Relaxed surfaces of N17Sc20Ge6Ba4Hf2Cs2 (I4/mmm)

Miller indices refer to the conventional cell with roughly a = 4.5 Å, c = 88.7 Å. A slab's termination, or an adsorbate's site, needn't be the most stable one. Unless it was free, the lattice is the bulk crystal's, which may come from another functional.

A (001) slab (4 Ba, 2 Cs, 6 Ge, 2 Hf, 17 N and 20 Sc atoms, net moment 1 μB), relaxed in r2SCAN:
51
Lattice="4.5236 0 0 0 4.5236 0 0 0 57.9788" pbc="T T F"
Cs 0 0 8.166
Ge 2.262 2.262 9.956
Sc 2.262 0 11.387
Sc 0 2.262 11.387
N 0 0 11.522
Sc 0 0 13.613
N 2.262 0 13.668
N 0 2.262 13.668
Sc 2.262 2.262 13.77
Sc 2.262 0 15.888
Sc 0 2.262 15.888
N 2.262 2.262 15.937
N 0 0 15.963
Sc 0 0 18.051
N 2.262 0 18.207
N 0 2.262 18.207
Hf 2.262 2.262 18.212
N 2.262 2.262 20.361
Sc 2.262 0 20.481
Sc 0 2.262 20.481
Ge 0 0 22.145
Ba 2.262 2.262 23.351
Ba 0 0 26.171
Ge 2.262 2.262 27.094
N 0 0 28.989
Sc 2.262 0 28.989
Sc 0 2.262 28.989
Ge 2.262 2.262 30.885
Ba 0 0 31.808
Ba 2.262 2.262 34.628
Ge 0 0 35.834
Sc 2.262 0 37.498
Sc 0 2.262 37.498
N 2.262 2.262 37.618
N 2.262 0 39.772
N 0 2.262 39.772
Hf 2.262 2.262 39.767
Sc 0 0 39.927
N 0 0 42.016
N 2.262 2.262 42.042
Sc 2.262 0 42.091
Sc 0 2.262 42.091
Sc 2.262 2.262 44.209
N 2.262 0 44.31
N 0 2.262 44.31
Sc 0 0 44.365
N 0 0 46.456
Sc 2.262 0 46.591
Sc 0 2.262 46.591
Ge 2.262 2.262 48.023
Cs 0 0 49.813

A (001) slab with Ba4Ge4Sc4 beyond the crystal's formula (12 Ba, 4 Cs, 16 Ge, 4 Hf, 34 N and 44 Sc atoms, net moment 2 μB), relaxed in r2SCAN:
114
Lattice="6.3973 0 0 0 6.3973 0 0 0 66.2882" pbc="T T F"
Ba 3.199 3.199 7.732
Ba 0 0 7.838
Ge 3.199 0 8.969
Ge 0 3.199 8.969
N 0 0 10.785
Sc 1.508 1.508 10.799
Sc 4.889 1.508 10.799
Sc 1.508 4.889 10.799
Sc 4.889 4.889 10.799
Ge 3.199 0 12.673
Ge 0 3.199 12.673
Ba 0 0 13.743
Ba 3.199 3.199 13.812
Ba 3.199 0 16.66
Ba 0 3.199 16.659
Ge 0 0 17.804
Ge 3.199 3.199 17.812
Sc 1.598 1.598 19.506
Sc 4.799 1.598 19.506
Sc 1.598 4.799 19.506
Sc 4.799 4.799 19.506
N 3.199 0 19.63
N 0 3.199 19.63
Hf 3.199 0 21.776
N 1.599 1.599 21.792
N 4.798 1.599 21.792
Hf 0 3.199 21.776
N 1.599 4.798 21.792
N 4.798 4.798 21.792
Sc 0 0 21.938
Sc 3.199 3.199 21.938
N 0 0 24.031
N 3.199 3.199 24.03
N 3.199 0 24.058
Sc 1.599 1.599 24.104
Sc 4.798 1.599 24.104
N 0 3.199 24.058
Sc 1.599 4.798 24.104
Sc 4.798 4.798 24.104
Sc 3.199 0 26.223
Sc 0 3.199 26.223
N 1.599 1.599 26.326
N 4.798 1.599 26.326
N 1.599 4.798 26.326
N 4.798 4.798 26.326
Sc 0 0 26.379
Sc 3.199 3.199 26.379
N 0 0 28.47
N 3.199 3.199 28.471
Sc 1.599 1.599 28.606
Sc 4.798 1.599 28.606
Sc 1.599 4.798 28.606
Sc 4.798 4.798 28.606
Ge 3.199 0 30.041
Ge 0 3.199 30.041
Cs 0 0 31.808
Cs 3.199 3.199 31.808
Cs 3.199 0 34.48
Cs 0 3.199 34.48
Ge 0 0 36.247
Ge 3.199 3.199 36.247
Sc 1.599 1.599 37.682
Sc 4.798 1.599 37.682
Sc 1.599 4.798 37.682
Sc 4.798 4.798 37.682
N 3.199 0 37.818
N 0 3.199 37.818
Sc 3.199 0 39.909
Sc 0 3.199 39.909
N 1.599 1.599 39.962
N 4.798 1.599 39.962
N 1.599 4.798 39.962
N 4.798 4.798 39.962
Sc 0 0 40.065
Sc 3.199 3.199 40.065
N 0 0 42.23
Sc 1.599 1.599 42.184
Sc 4.798 1.599 42.184
N 3.199 3.199 42.23
Sc 1.599 4.798 42.184
Sc 4.798 4.798 42.184
N 3.199 0 42.258
N 0 3.199 42.257
Sc 0 3.199 44.35
Sc 3.199 0 44.35
Hf 0 0 44.512
N 1.599 1.599 44.496
N 4.798 1.599 44.496
Hf 3.199 3.199 44.512
N 1.599 4.798 44.496
N 4.798 4.798 44.496
N 0 0 46.658
N 3.199 3.199 46.658
Sc 1.598 1.6 46.782
Sc 4.799 1.6 46.782
Sc 1.598 4.797 46.782
Sc 4.799 4.797 46.782
Ge 3.199 0 48.477
Ge 0 3.199 48.484
Ba 0 0 49.629
Ba 3.199 3.199 49.629
Ba 3.199 0 52.477
Ba 0 3.199 52.545
Ge 0 0 53.615
Ge 3.199 3.199 53.615
Sc 1.508 1.691 55.489
Sc 4.889 1.691 55.489
N 0 3.199 55.504
Sc 1.508 4.707 55.489
Sc 4.889 4.707 55.489
Ge 0 0 57.319
Ge 3.199 3.199 57.319
Ba 0 3.199 58.45
Ba 3.199 0 58.556
